Relaxed structures from a DFT study of interstitial O next to interstitial O in La2O3 (P-3m1)

They can include metastable forms and reference structures, such as a clean host or a free molecule. Learned potentials proposed many of the starting structures, and made any amorphous part.

A periodic cell (La48O74, charge -2), relaxed in r2SCAN:
122
Lattice="0 13.632 0 11.8057 -6.816 0 0 -6.816 -12.2535" pbc="T T T"
O 3.912 -6.812 -12.23
O 9.857 -7.97 -11.354
O 7.837 -4.562 -11.356
O 1.957 -1.101 -11.355
O 5.911 -1.109 -11.359
O 7.878 2.251 -11.376
O 6.051 -8.059 -11.293
O 11.761 -4.576 -11.302
O 0.004 -4.541 -11.311
O 9.762 -1.12 -11.323
O 3.944 2.287 -11.328
O 3.964 -4.353 -11.237
O 1.806 5.625 -11.119
La 5.797 -5.766 -10.81
La 3.944 4.664 -10.794
La 7.942 -9.145 -10.676
La 2.081 -5.683 -10.75
La 9.771 -5.713 -10.665
La 0.029 -2.276 -10.687
La 7.824 -2.308 -10.692
La 3.934 -2.16 -10.667
La 9.856 1.134 -10.681
La 1.97 1.173 -10.678
La 5.911 1.17 -10.68
La 11.677 -2.303 -10.63
O 9.845 -10.246 -9.175
O 7.945 -6.852 -9.169
O 4.004 -6.825 -9.172
O 9.756 -3.434 -9.203
O 1.958 -3.346 -9.151
O 3.943 0.044 -9.184
O 5.954 -3.324 -9.12
O 0.012 -0.018 -9.143
O 7.839 0.03 -9.125
O 11.665 0.013 -9.123
O 1.947 3.303 -9.107
O 5.972 3.345 -9.147
La 1.967 5.61 -7.78
La 9.836 -7.952 -7.682
La 3.976 -4.534 -7.738
La 7.876 -4.527 -7.7
La 1.961 -1.156 -7.658
La 5.95 -1.118 -7.672
La 9.835 -1.109 -7.669
La 0.025 2.228 -7.672
La 3.936 2.258 -7.685
La 5.914 5.669 -7.716
La 0.005 9.071 -7.712
La 7.862 2.271 -7.65
O 5.936 -5.689 -7.067
O 11.789 -2.303 -7.078
O 3.951 4.524 -7.066
O 1.985 7.901 -7.135
O 11.797 -9.097 -7.023
O 9.843 -5.689 -7.018
O 3.969 -2.25 -7.032
O 7.885 -2.264 -6.986
O 1.976 1.104 -6.972
O 5.909 1.149 -6.966
O 9.839 1.152 -6.98
O 7.876 4.544 -7.008
O 3.975 -4.583 -5.355
O 1.972 5.597 -5.359
O 5.893 5.682 -5.271
O 9.831 -7.954 -5.237
O 7.882 -4.54 -5.248
O 1.98 -1.165 -5.213
O 5.952 -1.105 -5.219
O 9.866 -1.137 -5.242
O 0.003 2.255 -5.235
O 3.934 2.258 -5.216
O 7.889 2.29 -5.191
O 0.049 9.072 -5.243
La 1.992 7.831 -4.721
La 11.783 -9.078 -4.584
La 5.917 -5.672 -4.615
La 9.836 -5.689 -4.576
La 4.014 -2.266 -4.621
La 9.87 1.125 -4.562
La 0.02 4.523 -4.601
La 3.939 4.512 -4.578
La 7.846 4.567 -4.574
La 7.891 -2.264 -4.544
La 1.971 1.113 -4.532
La 5.922 1.158 -4.532
O 2.431 9.875 -3.45
O 11.742 -6.776 -3.082
O 5.92 -3.471 -3.14
O 9.823 -3.398 -3.069
O 3.932 0.019 -3.083
O 7.969 0.01 -3.111
O 1.927 3.487 -3.128
O 5.923 3.474 -3.116
O 0.031 6.772 -3.105
O 3.902 6.763 -3.102
O 7.86 6.814 -3.098
O 9.89 3.413 -3.031
O 1.478 10.625 -2.647
La 7.844 -4.538 -1.568
La 11.718 -4.486 -1.572
La 9.801 -1.139 -1.558
La 7.937 2.306 -1.586
La 5.898 5.645 -1.563
La 1.956 5.669 -1.567
La 5.775 -1.087 -1.467
La 11.76 2.278 -1.46
La 9.861 5.695 -1.535
La 3.955 8.983 -1.547
La 3.942 2.184 -1.44
La 2.059 -0.986 -1.328
O 3.912 -2.446 -0.993
O 6.043 1.21 -1.014
O 9.814 -5.673 -0.888
O 7.85 -2.276 -0.934
O 11.791 -2.246 -0.881
O 9.821 1.11 -0.86
O 1.828 1.322 -0.932
O 3.931 4.546 -0.9
O 7.873 4.553 -0.903
O 5.92 7.92 -0.897
O 1.939 7.957 -0.881
O 11.749 4.584 -0.761

A periodic cell (La48O74, charge -4), relaxed in r2SCAN:
122
Lattice="0 13.632 0 11.8057 -6.816 0 0 -6.816 -12.2535" pbc="T T T"
O 10.074 -10.642 -12.245
O 3.951 -4.554 -11.352
O 7.855 -4.561 -11.355
O 11.791 -4.534 -11.36
O 3.91 2.267 -11.352
O 5.909 -7.969 -11.344
O 9.811 -7.86 -11.339
O 9.677 -1.193 -11.308
O 1.968 -1.121 -11.348
O 5.884 -1.145 -11.343
O 7.744 2.155 -11.302
O 2.03 5.607 -11.334
La 11.719 -9.062 -10.778
La 1.949 -5.766 -10.779
La 7.945 -9.171 -10.742
La 5.895 -5.709 -10.692
La 9.838 -5.639 -10.671
La 3.91 -2.287 -10.683
La 7.807 -2.296 -10.671
La 11.765 -2.191 -10.738
La 1.919 1.145 -10.692
La 5.852 1.092 -10.669
La 9.981 1.208 -10.734
La 3.967 4.52 -10.685
O 0.177 -4.447 -10.168
O 3.937 -6.84 -9.232
O 7.854 -6.801 -9.152
O 11.787 -6.785 -9.229
O 5.905 -3.428 -9.159
O 9.823 -3.431 -9.157
O 1.931 3.362 -9.162
O 5.877 3.39 -9.161
O 9.594 -10.049 -9.09
O 7.777 -0.071 -9.068
O 3.913 0.007 -9.144
O 0.003 6.506 -9.089
O 2.345 -3.188 -9.01
La 9.794 -7.969 -7.673
La 11.789 -4.559 -7.65
La 3.947 -4.491 -7.682
La 2.03 -1.156 -7.684
La 9.843 -1.143 -7.709
La 3.911 2.253 -7.677
La 7.863 2.288 -7.707
La 1.911 5.66 -7.701
La 5.874 5.668 -7.71
La 0.023 9.121 -7.749
La 7.869 -4.568 -7.647
La 5.95 -1.125 -7.637
O 0.002 -2.263 -7.058
O 9.868 1.171 -7.109
O 3.885 4.515 -7.067
O 1.958 7.969 -7.078
O 5.911 -5.693 -7.02
O 9.827 -5.692 -7.024
O 7.881 -2.313 -6.98
O 1.944 1.147 -6.985
O 5.888 1.144 -7
O 7.819 4.564 -6.977
O 11.79 -2.339 -6.946
O 4.025 -2.243 -6.912
O 2.012 -1.16 -5.271
O 9.846 -1.074 -5.301
O 7.888 2.256 -5.262
O 5.806 5.646 -5.335
O 1.95 5.716 -5.268
O 9.829 -7.966 -5.189
O 7.874 -4.565 -5.169
O 3.92 -4.536 -5.228
O 5.947 -1.111 -5.18
O 3.944 2.259 -5.247
O 0.005 9.095 -5.224
O 11.769 -4.583 -5.138
La 5.884 -5.738 -4.566
La 0.037 -2.259 -4.575
La 9.848 1.147 -4.597
La 5.92 1.15 -4.571
La 3.881 4.529 -4.61
La 7.801 4.56 -4.564
La 1.962 7.972 -4.6
La 9.808 -5.718 -4.499
La 3.957 -2.265 -4.537
La 7.92 -2.256 -4.546
La 11.794 -2.27 -4.539
La 1.969 1.116 -4.541
O 9.828 -3.102 -3.158
O 0.238 -0.18 -3.158
O 2.054 3.474 -3.179
O 7.486 6.592 -3.237
O 3.954 0.014 -3.086
O 7.9 0.042 -3.085
O 5.918 3.397 -3.104
O 0.008 6.834 -3.091
O 3.926 6.831 -3.088
O 1.977 10.205 -3.095
O 5.894 -3.389 -3.015
O 9.85 3.373 -3.018
O 9.654 -5.782 -2.079
La 5.864 -1.116 -1.563
La 11.799 2.227 -1.577
La 3.98 2.311 -1.578
La 7.912 2.259 -1.555
La 2.024 5.7 -1.577
La 5.921 5.69 -1.564
La 3.936 9.113 -1.555
La 11.656 -4.621 -1.514
La 7.882 -4.462 -1.468
La 9.872 -1.221 -1.51
La 1.887 -1.057 -1.506
La 9.918 5.65 -1.47
O 3.922 -2.259 -0.904
O 7.801 -2.204 -0.914
O 5.921 1.137 -0.895
O 9.846 1.121 -0.888
O 2.087 1.249 -0.946
O 3.947 4.548 -0.904
O 7.863 4.525 -0.899
O 0.154 4.597 -0.939
O 1.976 7.965 -0.893
O 5.88 7.957 -0.895
O 0.021 11.264 -0.908
O 11.563 -6.402 -0.002
